Relaxed structures: amorphous Zn50Hf25Mg25 oxide

A learned potential made each cell by melting and quenching, and DFT then relaxed it at 0 K.

A cell of the glass, with its volume free (Hf11Mg11O55Zn22), relaxed in r2SCAN+rVV10:
99
Lattice="10.6353 0 0 0 10.6353 0 0 0 10.6353" pbc="T T T"
O 3.093 1.022 0.127
O 6.662 10.176 0.318
Mg 1.422 2.045 0.424
Zn 3.126 9.786 0.537
Hf 9.426 3.499 0.552
O 5.615 2.674 0.807
Mg 6.984 1.32 0.91
Zn 1.856 4.989 0.978
Zn 7.57 8.655 1.15
Mg 5.951 4.586 1.331
O 9.325 7.539 1.375
Zn 0.516 8.388 1.51
O 2.416 3.28 1.629
O 10.538 1.981 1.712
Mg 3.987 2.145 1.703
O 7.88 4.267 1.812
O 0.023 4.699 1.797
O 1.855 6.831 1.799
Zn 3.727 7.427 1.819
O 5.38 6.464 1.86
Zn 9.138 5.756 2.298
O 3.235 9.202 2.406
O 7.66 1.341 2.703
Zn 9.609 0.716 2.768
Mg 0.933 3.232 2.98
O 7.231 8.971 2.977
O 10.465 9.456 3.013
Zn 6.379 7.28 3.349
O 3.961 1.058 3.414
Zn 7.143 3.101 3.353
O 5.196 3.627 3.45
Zn 9.021 8.293 3.465
Zn 1.534 6.886 3.719
O 8.3 6.541 3.895
Zn 7.219 0.044 4.083
Hf 3.076 10.021 4.242
O 10.376 3.806 4.514
Zn 4.7 5.172 4.49
O 2.278 3.148 4.561
O 9.257 0.524 4.694
O 2.831 5.77 4.72
Hf 4.108 2.419 4.904
O 1.993 8.358 4.938
Zn 0.253 9.852 4.925
O 5.501 6.846 4.956
O 1.647 0.523 5.062
O 7.808 3.738 5.098
O 0.144 6.377 5.111
Zn 9.31 2.383 5.345
O 6.078 1.512 5.379
Hf 8.96 5.394 5.504
Hf 1.322 4.586 5.642
O 4.392 9.379 5.598
O 7.218 9.553 5.69
Zn 3.755 7.367 5.783
O 4.606 4.045 6.245
Zn 6.713 7.655 6.293
Zn 6.44 3.241 6.416
O 3.823 1.288 6.624
Mg 1.02 7.596 6.588
Mg 8.818 10.47 6.562
Mg 1.138 1.596 6.698
O 10.417 9.214 6.732
Hf 5.621 10.593 6.686
O 7.86 6.232 6.927
O 10.116 4.584 6.986
O 9.804 1.584 7.058
O 1.787 5.852 7.232
O 1.9 3.42 7.326
O 4.283 6.639 7.605
O 7.328 0.494 7.835
O 6.06 8.691 7.805
Hf 3.504 4.844 7.946
O 2.19 8.537 8.037
O 7.162 3.434 8.137
Zn 8.557 2.059 8.428
Mg 4.157 8.503 8.371
O 1.462 0.69 8.456
O 4.702 10.516 8.624
Hf 3.375 1.321 8.677
Hf 0.421 4.935 8.703
Mg 7.481 5.33 8.669
Hf 0.539 9.548 8.668
O 4.104 3.134 8.924
O 0.19 7.044 9.004
Hf 7.234 9.597 9.179
O 9.22 9.552 9.219
Zn 5.917 3.198 9.61
O 2.33 5.367 9.706
Mg 2.081 7.356 9.72
O 9.164 5.049 9.766
O 0.425 3.287 9.924
O 5.96 5.156 9.974
O 7.344 7.639 10.04
Zn 9.256 7.113 10.077
O 8.321 2.073 10.346
Zn 5.525 6.935 10.41
O 3.918 8.039 10.357
O 1.29 9.13 10.564

A cell of the glass, with its volume free (Hf11Mg11O55Zn22), relaxed in r2SCAN+rVV10:
99
Lattice="10.6357 0 0 0 10.6357 0 0 0 10.6357" pbc="T T T"
O 7.896 7.48 0.035
O 4.312 9.319 0.026
Zn 2.318 3.077 0.067
Hf 2.397 8.126 0.062
O 5.802 4.79 0.16
Hf 5.809 2.958 0.819
O 8.688 5.321 0.77
O 0.581 7.511 0.772
O 3.332 6.429 1.029
O 3.91 2.111 1.08
Zn 9.241 3.55 1.214
O 1.174 4.161 1.162
Mg 2.055 0.571 1.559
O 0.066 0.22 1.741
O 7.491 2.432 1.739
Zn 1.492 5.956 1.696
O 6.801 9.661 1.656
Hf 7.707 6.689 1.927
O 2.677 9.319 1.853
Mg 10.547 8.943 2.051
Hf 4.892 9.126 2.185
O 5.689 7.213 2.26
Zn 4.541 5.555 2.432
Zn 7.237 0.647 2.485
O 5.376 3.614 2.761
O 9.24 7.606 2.779
O 4.959 0.591 3.007
O 9.754 3.152 3.022
Mg 1.093 3.606 3.009
O 1.997 1.856 3.086
Zn 10.396 1.288 3.26
O 7.45 5.28 3.338
Hf 3.889 2.392 3.445
Mg 7.239 3.288 3.545
O 3.149 4.48 3.635
O 1.413 6.69 3.562
Zn 2.364 8.603 3.718
O 0.594 9.199 4.002
O 4.204 8.821 4.051
O 7.486 1.273 4.315
Hf 10.23 7.429 4.585
Zn 9.426 4.29 4.677
O 0.71 4.225 4.817
Zn 5.665 0.648 4.881
Zn 7.163 6.056 5.033
O 10.36 1.336 5.143
Hf 2.234 5.564 5.162
O 4.284 2.097 5.404
O 7.723 3.604 5.431
O 8.99 8.76 5.356
O 9.062 6.033 5.478
Zn 10.54 10.126 5.666
Mg 4.706 8.573 5.902
O 3.569 6.859 6.046
Hf 8.538 1.737 6.122
Mg 0.81 2.772 6.164
O 0.815 6.814 6.21
O 6.4 7.345 6.177
O 6.045 10.052 6.239
O 2.317 4.274 6.772
Hf 7.721 8.866 6.943
O 9.79 2.977 7.115
O 5.165 4.243 7.065
Zn 5.032 6.134 7.127
O 8.827 10.607 7.106
O 1.999 1.68 7.187
O 1 9.635 7.157
Zn 7.034 3.929 7.27
Zn 2.135 7.868 7.322
Hf 3.714 2.902 7.358
Mg 9.651 6.168 7.364
O 3.658 9.254 7.633
O 7.16 1.97 7.669
Mg 5.912 0.493 7.932
O 9.074 7.884 8.127
Hf 2.328 0.097 8.319
O 8.097 5.108 8.298
O 4.16 1.181 8.478
Zn 1.824 5.15 8.533
Zn 10.147 9.478 8.529
O 6.669 9.494 8.707
Zn 9.597 3.866 8.821
O 0.036 5.498 8.928
O 5.411 6.684 8.925
Zn 4.995 8.525 8.946
O 2.63 6.909 9.062
O 3.268 3.951 9.243
Zn 8.05 1.408 9.393
Mg 7.05 5.927 9.698
O 1.359 9.44 9.652
O 9.116 10.43 9.912
Mg 4.149 5.622 9.984
O 1.844 1.218 10.21
O 6.238 1.426 10.19
O 9.458 2.551 10.186
Mg 9.761 6.642 10.272
Zn 4.469 0.646 10.411
Zn 7.568 9.358 10.457
Zn 10.533 0.952 10.562

A cell of the glass, with its volume free (Hf11Mg11O55Zn22), relaxed in r2SCAN+rVV10:
99
Lattice="10.5999 0 0 0 10.5999 0 0 0 10.5999" pbc="T T T"
O 6.728 0.16 0.099
O 1.288 6.257 0.056
Zn 2.505 7.873 0.144
Zn 7.422 8.918 0.072
Zn 4.88 0.897 0.334
O 8.197 2.34 0.308
O 9.277 9.892 0.324
Hf 2.125 4.469 0.354
Zn 5.224 6.419 0.675
O 0.919 2.771 0.833
Hf 8.215 6.165 0.791
O 1.588 9.465 0.776
Zn 6.65 3.425 1.037
Mg 8.306 0.664 1.22
O 6.872 7.544 1.475
O 9.713 7.191 1.629
O 3.931 7.787 1.601
Zn 10.419 8.99 1.63
O 4.576 0.262 2.072
Mg 3.149 9.542 2.097
O 8.023 4.68 2.238
Zn 1.12 1.61 2.382
O 2.502 4.598 2.352
O 5.116 5.508 2.618
O 5.852 2.831 2.789
Mg 3.195 6.425 2.851
O 0.207 10.474 2.948
O 7.858 0.75 3.063
Mg 5.648 7.5 3.091
Mg 4.037 3.684 3.317
Zn 9.285 3.804 3.319
Mg 10.394 6.792 3.349
Hf 5.917 0.818 3.405
O 1.597 7.532 3.424
O 10.495 2.462 3.625
O 2.652 2.226 3.789
Hf 6.63 4.738 3.837
Mg 1.328 3.829 4.043
O 2.97 9.864 4.058
Zn 9.461 0.913 4.164
O 10.448 5.148 4.207
O 6.934 6.602 4.379
Hf 1.016 9.278 4.419
O 9.753 8.324 4.461
O 6.275 9.481 4.454
O 4.09 7.128 4.598
Zn 7.869 8.206 4.67
O 5.115 4.228 5.036
O 8.095 3.882 5.058
O 5.098 1.259 5.153
Hf 3.008 0.927 5.333
O 2.409 4.838 5.331
Zn 2.2 6.707 5.316
Zn 4.545 8.85 5.374
O 1.073 0.313 5.688
O 8.765 0.88 5.986
Zn 9.748 4.781 5.966
Zn 4.931 5.979 6.051
O 1.304 8.159 6.161
Mg 7.249 10.254 6.264
Zn 7.908 2.569 6.418
Zn 4.944 2.915 6.426
O 0.336 3.308 6.596
Zn 9.997 7.972 6.645
O 8.133 8.533 6.679
O 3.617 9.959 6.75
O 3.108 2.263 6.885
O 5.437 7.831 6.972
Mg 10.472 1.41 7.05
Hf 2.088 4.071 7.196
O 9.383 6.115 7.354
O 4.099 4.942 7.547
O 6.381 2.702 7.607
Mg 1.827 9.339 7.656
O 6.789 5.369 7.792
O 1.43 5.821 7.979
Hf 7.19 7.272 7.989
O 6.465 10.58 7.996
O 0.983 0.492 8.445
O 8.868 2.489 8.396
Hf 4.792 9.409 8.406
Zn 8.303 4.43 8.509
Zn 3.303 6.358 8.604
O 0.229 8.446 8.626
Zn 2.566 1.534 8.866
O 3.122 8.217 8.897
Zn 5.36 4.389 9.06
Hf 10.52 6.547 9.108
Hf 7.066 1.583 9.176
O 2.207 3.405 9.201
O 3.863 0.254 9.457
O 6.001 8.111 9.455
O 8.496 7.28 9.631
Mg 0.299 9.987 9.867
O 9.512 4.911 10.05
O 5.531 2.597 10.115
O 3.857 5.35 10.302
Zn 9.921 2.982 10.38
O 6.629 5.107 10.534

A cell of the glass, with its volume free (Hf11Mg11O55Zn22), relaxed in r2SCAN+rVV10:
99
Lattice="10.6358 0 0 0 10.6358 0 0 0 10.6358" pbc="T T T"
O 5.441 7.594 0.239
O 9.07 1.945 0.368
Zn 9.427 6.267 0.365
Mg 2.279 4.085 0.492
Zn 4.454 0.949 0.732
O 2.874 5.897 0.663
Hf 1.828 7.584 0.709
Hf 7.167 8.297 0.727
O 3.741 2.926 0.919
Zn 10.037 9.716 1.116
Zn 9.794 3.607 1.205
Hf 5.485 3.87 1.3
O 7.965 10.141 1.414
Mg 1.953 1.457 1.571
O 7.509 3.792 1.643
O 1.054 3.188 1.656
O 0.114 8.036 1.734
O 5.867 1.799 1.812
O 8.294 6.947 1.808
Mg 7.786 1.804 1.853
Zn 4.535 7.178 1.93
O 0.411 0.374 2.168
O 2.964 8.165 2.23
O 3.428 0.485 2.396
O 5.336 5.473 2.527
Zn 7.796 5.294 2.748
O 6.204 8.335 2.747
O 9.848 4.842 2.794
Zn 1.144 4.373 3.101
Mg 7.314 9.798 3.266
Mg 9.677 7.291 3.352
Mg 4.766 1.474 3.474
Mg 2.822 9.573 3.479
O 8.67 1.63 3.621
Hf 10.175 0.167 3.931
O 2.317 5.536 3.939
O 9.063 9.229 3.928
Zn 9.38 3.512 4.139
Zn 6.404 7.067 4.138
Zn 4.19 5.081 4.153
O 4.669 3.236 4.323
O 6.395 0.387 4.423
O 8.043 6.113 4.539
O 1.178 9.877 4.749
O 0.512 3.651 5.037
O 0.212 6.992 4.959
O 3.695 8.814 5.09
O 3.719 0.959 5.218
O 5.127 6.363 5.328
Zn 5.036 10.136 5.474
Hf 7.689 1.489 5.629
O 8.189 3.483 5.676
Hf 1.412 5.4 5.739
O 9.807 0.939 5.818
Zn 2.181 0.362 6.165
Hf 3.992 2.774 6.182
Hf 0.709 8.469 6.195
O 3.172 4.623 6.382
Hf 8.331 5.419 6.5
O 5.963 1.953 6.57
Hf 4.15 7.51 6.556
Zn 0.157 2.587 6.653
O 2.134 7.154 6.788
O 2.068 2.165 6.917
O 10.284 5.317 7.084
O 7.665 0.121 7.202
O 7.309 7 7.184
O 9.655 8.713 7.228
O 5.114 9.38 7.315
Zn 7.47 8.821 7.603
O 1.333 10.005 7.556
Mg 9.777 0.092 7.665
O 7.453 4.52 8.135
Hf 5.787 0.642 8.283
O 9.893 2.056 8.275
O 4.382 2.393 8.262
O 4.692 6.894 8.422
Zn 5.885 3.509 8.67
Zn 2.519 2.524 8.813
Zn 0.423 5.21 8.895
Mg 6.592 6.242 8.973
Zn 9.805 8.185 9.093
O 2.152 4.381 9.199
Zn 2.313 10.297 9.227
Mg 8.563 3.172 9.269
O 6.93 1.89 9.377
Zn 3.686 5.654 9.469
Mg 4.667 8.706 9.471
O 6.76 9.605 9.477
O 4.351 0.093 9.654
O 8.124 7.313 9.836
O 9.815 10.099 9.76
O 0.379 6.931 9.878
O 2.713 8.599 9.929
Zn 10.604 1.402 9.999
O 9.689 4.544 10.146
O 5.511 4.763 10.121
Zn 8.016 0.361 10.16
O 1.823 1.29 10.179

A cell of the glass, with its volume free (Hf11Mg11O55Zn22), relaxed in r2SCAN+rVV10:
99
Lattice="10.7829 0 0 0 10.7829 0 0 0 10.7829" pbc="T T T"
Zn 0.216 2.597 0.161
O 6.407 8.824 0.191
O 3.24 10.123 0.202
O 3.774 7.223 0.321
O 0.898 8.679 0.267
Hf 2.756 5.414 0.414
O 0.833 0.782 0.766
Mg 8.324 5.24 0.796
O 9.614 3.582 1.239
O 1.016 5.953 1.212
O 4 1.87 1.321
Zn 7.923 2.448 1.301
Zn 2.617 8.477 1.331
Hf 10.348 7.565 1.353
Mg 9.787 0.309 1.463
Zn 5.411 7.399 1.478
O 9.19 9.221 1.49
Zn 5.357 4.382 1.618
Zn 7.316 9.605 1.713
Mg 2.561 0.655 1.879
O 6.597 5.875 1.868
O 7.489 0.674 2.276
O 3.499 4.768 2.332
Zn 5.527 1.263 2.392
Zn 10.729 4.652 2.432
O 9.317 6.032 2.43
O 6.406 3.082 2.522
O 2.465 9.755 2.842
O 3.731 7.452 2.945
O 5.928 8.817 2.869
Zn 2.672 3.292 3.113
O 0.313 7.951 3.23
Zn 7.7 5.704 3.441
O 10.264 0.526 3.475
Zn 0.648 9.785 3.494
O 2.272 1.574 3.601
Zn 3.053 6.004 3.834
O 0.86 3.874 3.889
O 4.784 0.284 3.965
Zn 8.424 0.433 4.015
Hf 4.061 9.116 4.003
Zn 6.086 3.242 4.404
Mg 0.54 1.894 4.501
Zn 6.859 8.404 4.481
O 8.17 7.089 4.804
Mg 10.187 7.362 4.785
O 7.295 1.78 5.062
O 7.579 4.444 5.095
Mg 3.387 1.217 5.215
O 4.326 3.128 5.192
O 7.721 9.95 5.326
Zn 6.113 0.212 5.458
O 2.614 5.519 5.54
O 5.212 8.392 5.611
O 2.732 9.389 5.59
Mg 0.794 4.514 5.749
O 10.214 2.705 6.03
O 10.382 8.903 6.024
O 1.504 0.933 6.113
O 10.188 5.845 6.135
Hf 8.333 2.793 6.403
Hf 8.273 5.856 6.444
O 4.733 0.591 6.723
Hf 3.724 4.284 6.68
Mg 8.594 9.118 6.842
Hf 1.126 9.873 6.786
Zn 4.044 9.61 7.107
O 1.883 3.66 7.25
Zn 5.593 7.373 7.244
O 5.248 5.497 7.251
O 7.64 7.412 7.507
Mg 0.881 1.953 7.736
O 7.817 4.331 7.752
O 7.839 1.619 7.953
Zn 5.863 1.379 8.086
O 4.697 3.145 8.276
O 0.106 0.072 8.372
O 2.172 9.133 8.361
O 4.834 8.62 8.55
O 8.274 9.502 8.702
Mg 1.214 4.406 8.928
O 10.557 3.117 9.007
Zn 9.036 0.339 9.139
O 2.367 1.298 9.143
Hf 6.028 4.591 9.084
Zn 3.23 7.594 9.148
O 2.418 5.873 9.194
Zn 8.728 2.968 9.444
O 6.283 6.414 9.625
Hf 7.613 7.885 9.668
O 5.32 0.961 9.846
Hf 1.514 10.377 9.972
Hf 3.803 2.292 10.134
Mg 4.975 9.863 10.132
O 7.355 3.838 10.456
O 2.019 3.565 10.628
O 4.597 4.283 10.587
O 9.021 6.859 10.607
O 8.98 1.332 10.738

A cell of the glass, with its volume free (Hf11Mg11O55Zn22), relaxed in r2SCAN+rVV10:
99
Lattice="10.6102 0 0 0 10.6102 0 0 0 10.6102" pbc="T T T"
Mg 10.15 3.526 0.129
Mg 2.351 6.348 0.249
O 4.262 2.594 0.296
O 0.722 5.189 0.444
Zn 10.196 8.705 0.384
O 8.596 9.929 0.419
O 3.967 7.81 0.539
O 0.99 2.248 0.729
O 8.611 2.496 0.695
Hf 2.479 9.228 0.849
O 6.878 7.798 0.883
Zn 8.021 6.091 1.245
O 0.707 10.071 1.198
Zn 2.017 3.687 1.386
O 3.371 5.038 1.376
Hf 5.157 3.949 1.509
Zn 5.285 0.538 1.595
O 1.768 7.443 1.913
O 9.37 7.528 1.938
O 3.277 0.062 2.037
Zn 5.293 8.014 1.998
Mg 8.011 9.044 2.063
O 7.007 4.72 2.217
Mg 1.366 0.999 2.359
O 6.051 2.159 2.409
Zn 7.943 2.978 2.394
Zn 3.205 6.448 2.903
Hf 0.273 6.695 3.011
O 5.65 9.71 2.997
O 9.839 4.972 3.095
O 1.73 2.862 3.275
O 5.047 6.731 3.405
O 4.57 4.12 3.479
O 9.261 2.231 3.666
Zn 3.863 9.98 3.811
O 8.332 9.622 3.873
Mg 6.317 5.318 3.952
O 1.686 5.433 3.976
O 0.855 10.581 4.063
Hf 0.039 3.612 4.234
O 2.932 8.249 4.22
Zn 9.629 0.343 4.346
Zn 5.656 2.298 4.295
Hf 2.985 4 4.689
O 0.102 7.761 4.717
Zn 8.686 7.926 4.719
Mg 6.583 9.785 4.745
O 7.581 6.424 4.97
Zn 4.348 7.269 5.228
O 6.719 3.761 5.254
Hf 1.609 9.265 5.343
Zn 8.114 2.339 5.436
O 6.657 0.967 5.463
O 4.195 2.606 5.541
O 3.145 0.034 5.56
O 1.449 3.2 5.896
O 5.643 8.527 5.92
O 9.579 3.84 5.999
O 3.832 5.412 6.009
O 9.531 1.189 6.247
Zn 8.104 5.007 6.167
Mg 5.335 4.145 6.738
O 8.517 8.393 6.655
Zn 6.858 7.277 6.915
Zn 10.175 7.54 6.862
Hf 3.381 1.49 6.979
O 2.901 8.144 7.049
O 0.503 9.381 7.081
Zn 6.62 0.931 7.364
Hf 0.04 2.583 7.427
Mg 2.572 6.206 7.386
Zn 9.356 10.186 7.376
Zn 4.593 9.062 7.519
O 6.794 5.328 7.585
O 0.61 6.241 7.619
O 4.769 0.35 7.903
O 1.747 1.712 8.065
O 4.402 2.961 8.066
O 7.714 10.292 8.409
Zn 1.744 8.826 8.506
O 5.849 7.943 8.672
O 7.011 2.337 8.828
O 10.363 3.975 8.776
O 9.933 1.193 8.971
O 3.262 5.81 9.153
Mg 7.226 4.345 9.269
O 9.036 7.685 9.419
Mg 5.143 1.553 9.489
Zn 3.894 4.061 9.537
Hf 10.35 6.015 9.461
Hf 7.37 8.753 9.715
O 2.538 10.15 9.692
Mg 4.942 6.67 9.842
Zn 1.177 0.983 9.892
Hf 8.177 1.092 10.038
O 1.087 7.718 10.003
O 8.694 5.147 10.31
O 5.696 4.926 10.378
O 6.219 0.207 10.533
